Relaxed structures from a DFT study of these cases:
- H2 adsorbed on amorphous HfO2 with 6.7 OH per nm², carrying the product of MoF6 → MoF5* + F* (with one of the surface's O pulled off it and onto the Mo in the product's settled form)
- the reaction MoOF5* + H2 → MoHOF4* + HF on amorphous HfO2 with 6.7 OH per nm², carrying the product of MoF6 → MoF5* + F* (with one of the surface's O pulled off it and onto the Mo in the product's settled form)
- the reaction MoOF5* + H2 → MoHF5(OH)* on amorphous HfO2 with 6.7 OH per nm², carrying the product of MoF6 → MoF5* + F* (with one of the surface's O pulled off it and onto the Mo in the product's settled form)

They can include metastable forms and reference structures, such as a clean host or a free molecule. Learned potentials proposed many of the starting structures, and made any amorphous part.

A slab (F6H16Hf28MoO63), relaxed in r2SCAN+rVV10 with the first 49 atoms held:
114
Lattice="11.0452 0 0 -0.3012 10.8186 0 0 0 32.5" pbc="T T F"
H 3.936 6.808 6
O 4.146 7.474 6.655
H 0.503 1.544 7.021
H 2.618 3.776 7.006
O 1.034 0.885 7.479
O 1.971 3.436 7.627
H 6.892 8.544 7.691
O 1.544 9.102 7.87
O 9.528 8.735 8.066
Hf 3.057 7.979 8.209
H 4.377 10.627 8.22
O 2.018 6.307 8.3
O 4.565 9.685 8.312
O 6.901 8.256 8.61
Hf -0.088 9.996 8.558
O 10.165 4.413 8.75
Hf 2.333 1.742 8.914
O 4.261 1.958 8.916
Hf 1.026 4.792 8.981
H 6.879 6.044 8.958
O 9.872 0.572 9.287
O 6.962 5.309 9.578
O 7.57 2.533 9.751
Hf 8.725 8.243 9.782
O 1.72 0.124 9.932
Hf 5.617 9.168 10.042
O 1.548 3.061 10.13
Hf 8.717 4.309 10.109
O 3.958 7.954 10.117
Hf 5.618 2.347 10.356
O 9.403 6.454 10.39
O 10.53 9.066 10.431
O 5.564 0.263 10.567
Hf 8.797 1.012 10.78
O 7.66 9.826 10.836
O 0.983 5.385 10.872
O 5.046 4.194 10.951
O 6.887 7.56 10.973
O 9.74 2.813 11.216
Hf 6.206 5.764 11.69
O 1.466 8.172 11.661
Hf 0.732 10.249 11.7
Hf -0.152 6.857 11.828
Hf 0.517 3.438 11.92
O 7.726 4.499 11.956
O 4.279 2.08 12.061
O 6.846 1.814 12.203
Hf 3.387 7.977 12.179
O 5.192 9.052 12.168
O 9.976 0.163 12.244
O 0.989 1.487 12.335
O 4.174 6.118 12.335
Hf 5.174 0.301 12.642
O 10.322 5.043 12.63
O 2.797 10.188 12.554
Hf 4.026 3.974 12.803
O 9.398 8.102 12.822
Hf 7.385 8.728 12.755
O 2.071 3.946 13.181
O 6.742 6.906 13.448
O 6.715 10.476 13.528
Hf 7.488 3.139 13.573
O 5.793 4.299 13.594
O 0.456 9.894 13.724
O 0.395 6.869 13.938
Hf 10.791 1.055 13.978
O 8.86 1.736 14.219
O -0.064 3.142 14.233
O 3.028 8.117 14.24
O 4.471 0.107 14.536
O 8.252 4.813 14.622
Hf 10.256 5.129 14.636
Hf 10.173 8.594 14.766
Hf 2.263 10.1 14.753
H 5.817 4.911 14.853
O 7.898 8.735 14.914
O 1.596 1.209 15.016
O 6.539 1.902 15.042
O 3.887 2.844 14.98
Hf 1.858 3.3 15.147
O 3.288 5.27 15.06
Hf 7.919 0.209 15.208
Hf 7.48 6.655 15.283
O 9.62 10.509 15.349
Hf 1.937 6.818 15.372
O 9.488 6.832 15.641
O 0.843 5.041 15.812
O 5.924 5.37 15.79
O 1.005 8.632 15.865
Hf 4.856 1.455 15.993
F 6.105 10.691 16.612
O 3.39 0 16.701
F 9.444 4.148 16.74
Hf 4.243 4.827 16.798
F 8.527 1.452 17.007
O -0.053 2.238 17.189
O 2.598 3.49 17.18
O 2.971 6.526 17.207
O 6.683 7.469 17.154
H 6.505 8.409 17.281
H 2.749 0.156 17.402
O 5.224 2.995 17.44
H 6.039 6.882 17.718
H 6.138 3.096 17.765
H 1.904 3.803 17.772
Mo 9.61 2.736 18.02
H 3.058 7.025 18.022
F 7.808 3.374 18.442
O 5.171 5.821 18.37
H 5.788 5.306 18.901
H 1.47 0.848 19.206
F 10.375 3.938 19.182
H 2.152 1.085 19.382
F 9.566 1.511 19.393

A slab (F6H14Hf28MoO63), relaxed in r2SCAN+rVV10 with the first 49 atoms held:
112
Lattice="11.0452 0 0 -0.3012 10.8186 0 0 0 32.5" pbc="T T F"
H 3.936 6.808 6
O 4.146 7.474 6.655
H 0.503 1.544 7.021
H 2.618 3.776 7.006
O 1.034 0.885 7.479
O 1.971 3.436 7.627
H 6.892 8.544 7.691
O 1.544 9.102 7.87
O 9.528 8.735 8.066
Hf 3.057 7.979 8.209
H 4.377 10.627 8.22
O 2.018 6.307 8.3
O 4.565 9.685 8.312
O 6.901 8.256 8.61
Hf -0.088 9.996 8.558
O 10.165 4.413 8.75
Hf 2.333 1.742 8.914
O 4.261 1.958 8.916
Hf 1.026 4.792 8.981
H 6.879 6.044 8.958
O 9.872 0.572 9.287
O 6.962 5.309 9.578
O 7.57 2.533 9.751
Hf 8.725 8.243 9.782
O 1.72 0.124 9.932
Hf 5.617 9.168 10.042
O 1.548 3.061 10.13
Hf 8.717 4.309 10.109
O 3.958 7.954 10.117
Hf 5.618 2.347 10.356
O 9.403 6.454 10.39
O 10.53 9.066 10.431
O 5.564 0.263 10.567
Hf 8.797 1.012 10.78
O 7.66 9.826 10.836
O 0.983 5.385 10.872
O 5.046 4.194 10.951
O 6.887 7.56 10.973
O 9.74 2.813 11.216
Hf 6.206 5.764 11.69
O 1.466 8.172 11.661
Hf 0.732 10.249 11.7
Hf -0.152 6.857 11.828
Hf 0.517 3.438 11.92
O 7.726 4.499 11.956
O 4.279 2.08 12.061
O 6.846 1.814 12.203
Hf 3.387 7.977 12.179
O 5.192 9.052 12.168
O 9.978 0.168 12.242
O 0.997 1.488 12.34
O 4.18 6.124 12.338
Hf 5.175 0.3 12.643
O 10.315 5.046 12.63
O 2.793 10.189 12.555
Hf 4.034 3.967 12.801
O 9.398 8.107 12.823
Hf 7.385 8.728 12.756
O 2.076 3.983 13.156
O 6.749 6.905 13.449
O 6.717 10.477 13.531
Hf 7.485 3.143 13.576
O 5.798 4.311 13.594
O 0.452 9.898 13.727
O 0.388 6.872 13.939
Hf 10.786 1.057 13.976
O 8.858 1.745 14.233
O -0.051 3.144 14.204
O 3.022 8.12 14.243
O 4.468 0.093 14.535
O 8.247 4.808 14.65
Hf 10.25 5.121 14.634
Hf 10.165 8.594 14.768
Hf 2.256 10.098 14.754
O 3.881 2.824 14.901
H 5.801 4.925 14.863
O 7.897 8.732 14.918
O 1.565 1.224 15.047
O 6.532 1.904 15.039
Hf 1.871 3.316 15.109
O 3.285 5.268 15.075
Hf 7.912 0.215 15.215
Hf 7.475 6.657 15.29
O 9.612 10.511 15.347
Hf 1.928 6.821 15.371
O 9.486 6.825 15.649
O 0.846 5.038 15.798
O 5.904 5.387 15.795
O 1.001 8.633 15.866
Hf 4.837 1.468 15.973
F 9.597 3.89 16.629
F 6.084 10.693 16.603
O 3.371 0.018 16.697
Hf 4.232 4.849 16.82
F 8.504 1.421 17.053
O 2.603 3.459 17.144
O 2.947 6.536 17.219
O 6.67 7.491 17.151
H 6.467 8.429 17.249
H 2.705 0.208 17.366
O 5.203 3.014 17.407
O 10.961 2.004 17.712
H 6.131 3.137 17.696
H 6.029 6.906 17.718
H 1.905 3.706 17.761
H 3.022 7.047 18.028
Mo 9.5 2.719 18.135
F 7.691 3.525 18.263
O 5.169 5.839 18.381
H 5.808 5.318 18.881
F 10.147 4.072 19.196
F 9.083 1.706 19.608
